Relaxed structures: VSe2

Sheets with different numbers of (0001) layers were taken from layered VSe2, stacked as in the bulk. Each sheet stands free in vacuum, and its atoms and in-plane lattice relaxed.

VSe2 (P-6m2), spin-polarized, relaxed in r2SCAN+D3(BJ) (our DFT code):
{"group": "P-6m2", "cell": {"a": 3.331, "c": 25.352}, "sites": [["Se", "2g", 0, 0, 0.4377], ["Se", "2h", "1/3", "2/3", 0.1876], ["Se", "2h", "1/3", "2/3", 0.3121], ["Se", "2i", "2/3", "1/3", 0.0623], ["V", "1a", 0, 0, 0], ["V", "1f", "2/3", "1/3", 0.5], ["V", "2g", 0, 0, 0.2497]]}

VSe2 (P-6m2), spin-polarized, relaxed in HSE06+D3 (VASP):
{"group": "P-6m2", "cell": {"a": 3.303, "c": 25.94}, "sites": [["Se", "2g", 0, 0, 0.4393], ["Se", "2h", "1/3", "2/3", 0.1898], ["Se", "2h", "1/3", "2/3", 0.3112], ["Se", "2i", "2/3", "1/3", 0.0607], ["V", "1a", 0, 0, 0], ["V", "1f", "2/3", "1/3", 0.5], ["V", "2g", 0, 0, 0.2505]]}

A sheet of VSe2 (P-6m2), 1 layer, spin-polarized, relaxed in r2SCAN+D3(BJ) (our DFT code):
3
Lattice="3.3296 0 0 -1.6648 2.8836 0 0 0 16.1992" pbc="T T F"
Se 1.665 0.961 6.516
V 0 0 8.1
Se 1.665 0.961 9.683

A sheet of VSe2 (P-6m2), 1 layer, spin-polarized, relaxed in rVV10 (our DFT code):
3
Lattice="3.3716 0 0 -1.6858 2.9199 0 0 0 16.1992" pbc="T T F"
Se 1.686 0.973 6.489
V 0 0 8.1
Se 1.686 0.973 9.711

A sheet of VSe2 (P-6m2), 1 layer, spin-polarized, relaxed in HSE06+D3 (VASP):
3
Lattice="3.2995 0 0 -1.6497 2.8574 0 0 0 16.1992" pbc="T T F"
Se 1.65 0.952 6.521
V 0 0 8.1
Se 1.65 0.952 9.678

A sheet of VSe2 (P-6m2), 2 layers, spin-polarized, relaxed in r2SCAN+D3(BJ) (our DFT code):
6
Lattice="3.3306 0 0 -1.6653 2.8843 0 0 0 22.4851" pbc="T T F"
Se 1.665 0.961 6.481
V 0 0 8.066
Se 1.665 0.961 9.644
Se 0 1.923 12.838
V 0 0 14.416
Se 0 1.923 16

A sheet of VSe2 (P-6m2), 2 layers, spin-polarized, relaxed in rVV10 (our DFT code):
6
Lattice="3.3769 0 0 -1.6885 2.9245 0 0 0 22.4851" pbc="T T F"
Se 1.688 0.975 6.461
V 0 0 8.075
Se 1.688 0.975 9.675
Se 0 1.95 12.807
V 0 0 14.407
Se 0 1.95 16.021

A sheet of VSe2 (P-6m2), 3 layers, spin-polarized, relaxed in r2SCAN+D3(BJ) (our DFT code):
9
Lattice="3.3302 0 0 -1.6651 2.8841 0 0 0 28.8148" pbc="T T F"
Se 1.665 0.961 6.472
V 0 0 8.057
Se 1.665 0.961 9.635
Se 0 1.923 12.817
V 0 0 14.393
Se 0 1.923 15.975
Se 0 0 19.163
V 1.665 0.961 20.742
Se 0 0 22.326

A sheet of VSe2 (P-6m2), 3 layers, spin-polarized, relaxed in rVV10 (our DFT code):
9
Lattice="3.3785 0 0 -1.6892 2.9259 0 0 0 28.8148" pbc="T T F"
Se 1.689 0.975 6.454
V 0 0 8.068
Se 1.689 0.975 9.666
Se 0 1.951 12.783
V 0 0 14.382
Se 0 1.951 15.991
Se 0 0 19.141
V 1.689 0.975 20.742
Se 0 0 22.355

A sheet of VSe2 (P-6m2), 4 layers, spin-polarized, relaxed in r2SCAN+D3(BJ) (our DFT code):
12
Lattice="3.3299 0 0 -1.6649 2.8837 0 0 0 35.1409" pbc="T T F"
Se 1.665 0.961 6.459
V 0 0 8.044
Se 1.665 0.961 9.622
Se 0 1.922 12.802
V 0 0 14.378
Se 0 1.922 15.96
Se 0 0 19.152
V 1.665 0.961 20.731
Se 0 0 22.311
Se 0 1.922 25.503
V 0 0 27.083
Se 0 1.922 28.666

A sheet of VSe2 (P-6m2), 4 layers, spin-polarized, relaxed in rVV10 (our DFT code):
12
Lattice="3.3792 0 0 -1.6896 2.9264 0 0 0 35.1409" pbc="T T F"
Se 1.69 0.975 6.441
V 0 0 8.055
Se 1.69 0.975 9.653
Se 0 1.951 12.769
V 0 0 14.367
Se 0 1.951 15.976
Se 0 0 19.12
V 1.69 0.975 20.725
Se 0 0 22.33
Se 0 1.951 25.485
V 0 0 27.09
Se 0 1.951 28.699
